Relaxed surfaces of HgSb2O6 (P-31m)

Miller indices refer to the conventional cell with roughly a = 5.3 Å, c = 4.9 Å. A slab's termination, or an adsorbate's site, needn't be the most stable one. Unless it was free, the lattice is the bulk crystal's, which may come from another functional.

A (0001) slab (6 Hg, 36 O and 12 Sb atoms), relaxed in r2SCAN+rVV10:
54
Lattice="5.2882 0 0 0 9.1594 0 0 0 28.8829" pbc="T T F"
Hg 0.022 0 7.952
O 2.13 0 8.347
O 4.251 1.81 8.384
O 4.251 7.349 8.384
O 1.621 2.812 8.451
O 4.612 4.58 8.521
O 1.621 6.348 8.451
Sb 2.634 1.569 9.545
Sb 0.023 3.093 9.543
Sb 0.023 6.067 9.543
Sb 2.634 7.59 9.545
O 3.372 0 10.534
O 0.936 1.616 10.595
O 0.936 7.543 10.595
O 3.657 2.846 10.654
O 0.729 4.58 10.694
O 3.657 6.314 10.654
Hg 5.272 0 12.041
Hg 2.673 4.58 11.986
O 1.98 0 13.358
O 4.304 1.698 13.362
O 1.662 2.873 13.352
O 4.599 4.58 13.353
O 1.662 6.287 13.352
O 4.304 7.462 13.362
Sb 2.641 1.527 14.448
Sb 0.003 3.053 14.435
Sb 0.003 6.107 14.435
Sb 2.641 7.632 14.448
O 3.333 0 15.53
O 0.982 1.707 15.53
O 3.628 2.882 15.521
O 0.664 4.58 15.525
O 3.628 6.277 15.521
O 0.982 7.452 15.53
Hg 2.661 4.58 16.842
Hg 5.259 0 16.897
O 1.915 0 18.189
O 4.275 1.734 18.229
O 4.275 7.426 18.229
O 1.708 2.964 18.288
O 4.56 4.58 18.349
O 1.708 6.196 18.288
Sb 2.621 1.487 19.34
Sb 0.01 3.01 19.338
Sb 0.01 6.149 19.338
Sb 2.621 7.672 19.34
O 3.32 0 20.362
O 1.023 1.768 20.432
O 1.023 7.391 20.432
O 3.681 2.77 20.499
O 0.514 4.58 20.536
O 3.681 6.39 20.499
Hg 2.622 4.58 20.931

A (0001) slab (10 Hg, 60 O and 20 Sb atoms), relaxed in r2SCAN+rVV10 with the first 32 atoms held:
90
Lattice="5.2882 0 0 0 9.1594 0 0 0 38.6182" pbc="T T F"
O 3.325 0 15.524
O 0.981 1.7 15.524
O 3.626 2.88 15.524
O 0.681 4.58 15.524
O 3.626 6.28 15.524
O 0.981 7.46 15.524
Hg 0 0 16.875
Hg 2.644 4.58 16.875
O 1.963 0 18.226
O 4.307 1.7 18.226
O 1.663 2.88 18.226
O 4.607 4.58 18.226
O 1.663 6.28 18.226
O 4.307 7.46 18.226
Sb 2.644 1.527 19.309
Sb 0 3.053 19.309
Sb 0 6.106 19.309
Sb 2.644 7.633 19.309
O 3.325 0 20.392
O 0.981 1.7 20.392
O 3.626 2.88 20.392
O 0.681 4.58 20.392
O 3.626 6.28 20.392
O 0.981 7.46 20.392
Hg 0 0 21.743
Hg 2.644 4.58 21.743
O 1.963 0 23.094
O 4.307 1.7 23.094
O 1.663 2.88 23.094
O 4.607 4.58 23.094
O 1.663 6.28 23.094
O 4.307 7.46 23.094
Hg 0.012 0 7.957
O 2.12 0 8.35
O 4.241 1.81 8.386
O 4.241 7.349 8.386
O 1.611 2.811 8.452
O 4.604 4.58 8.52
O 1.611 6.349 8.452
Sb 2.625 1.57 9.547
Sb 0.014 3.093 9.544
Sb 0.014 6.066 9.544
Sb 2.625 7.59 9.547
O 3.364 0 10.536
O 0.927 1.618 10.597
O 0.927 7.542 10.597
O 3.647 2.848 10.656
O 0.719 4.58 10.695
O 3.647 6.312 10.656
Hg 5.269 0 12.042
Hg 2.667 4.58 11.988
O 1.982 0 13.349
O 4.306 1.701 13.36
O 1.659 2.873 13.353
O 4.598 4.58 13.361
O 1.659 6.286 13.353
O 4.306 7.458 13.36
Sb 2.643 1.527 14.442
Sb 0.001 3.053 14.44
Sb 0.001 6.106 14.44
Sb 2.643 7.632 14.442
Sb 2.643 1.526 24.178
Sb 0.001 3.053 24.176
Sb 0.001 6.107 24.176
Sb 2.643 7.633 24.178
O 3.334 0 25.257
O 0.985 1.707 25.265
O 3.626 2.879 25.258
O 0.662 4.58 25.269
O 3.626 6.281 25.258
O 0.985 7.453 25.265
Hg 5.265 0 26.63
Hg 2.664 4.58 26.577
O 1.925 0 27.923
O 4.285 1.732 27.963
O 1.717 2.962 28.021
O 1.717 6.197 28.021
O 4.285 7.427 27.963
O 4.568 4.58 28.082
Sb 2.63 1.487 29.075
Sb 0.019 3.01 29.071
Sb 0.019 6.149 29.071
Sb 2.63 7.673 29.075
O 3.328 0 30.098
O 1.033 1.769 30.166
O 3.691 2.77 30.232
O 3.691 6.39 30.232
O 1.033 7.391 30.166
O 0.524 4.58 30.268
Hg 2.633 4.58 30.661
